Crystal record: Cu2ZnAl2Se5 (Cm)

This crystal was derived from Cu2CdIn2Se5 (Cm; itself a constructed crystal) by replacing Cd by Zn, then replacing In by Al.

How was it computed?
Our DFT code relaxed the cell in r2SCAN, with our DFT code's soft PAW datasets, plane waves to 500 eV, Gaussian smearing of 0.02 eV. That geometry also served for the hybrid HSE06 (VASP). A copy was also relaxed with PBEsol (our DFT code).

Computing times, on virtual CPUs of a shared AMD EPYC server
Method | k-points | One run
r2SCAN (our DFT code) | 6×4×6 | 3.5 min on 1 CPU
PBEsol (our DFT code) | 6×4×6 | 1.9 min on 1 CPU
r2SCAN+SOC (our DFT code) | 6×4×6 | 3.7 min on 2 CPUs
HSE06 (VASP) | 3×3×3 | not given
r2SCANh (our DFT code) | 4×3×4 | 3 min on 2 CPUs
One run is the wall time to compute the 10-atom cell from scratch, at fixed geometry with those k-points, plus any analysis of its bands, orbitals and charges, which differs between methods. Semilocal runs correct the energies, forces and stresses of r2SCANh (our DFT code) for a coarse k-mesh, and a single run's time leaves them out.

Where are the atoms?
The crystal is monoclinic (Cm). Its primitive cell in POSCAR format:
Cu2ZnAl2Se5
1.0
0 3.9421 0
-1.5187 0 5.4172
10.2447 -1.9711 -0.0469
Cu Se Zn Al
2 5 1 2
Direct
0.0036 0.9971 0.0073
0.8049 0.7899 0.6099
0.9047 0.6421 0.8093
0.7046 0.4373 0.4092
0.5017 0.2354 0.0034
0.3054 0.0388 0.6108
0.1049 0.8497 0.2098
0.5997 0.5877 0.1994
0.4054 0.3914 0.8108
0.206 0.182 0.412

Al has 4 Se at 2.37 to 2.44 Å; Zn has 4 Se at 2.40 to 2.52 Å; Cu has 4 Se at 2.39 to 2.44 Å.

What does the calculation predict?
Property | r2SCAN | HSE06 | PBEsol
Band gap (eV) | 0.93 | 1.69 | 0.46
Formation energy (eV/atom) | −0.758 | n/a | −0.601
Volume per atom (Å³) | 21.85 | n/a | 21.51
Bulk modulus (GPa) | n/a | n/a | 71
Harmonic-mean electron mass (m_e) | 0.148 | n/a | 0.099
Harmonic-mean hole mass (m_e) | 0.68 | n/a | 0.58

In r2SCAN the gap is nearly direct; the valence edge is mainly Se p and Cu d.

What is known of its stability?
At 0 K, r2SCAN finds no imaginary vibration at the zone centre.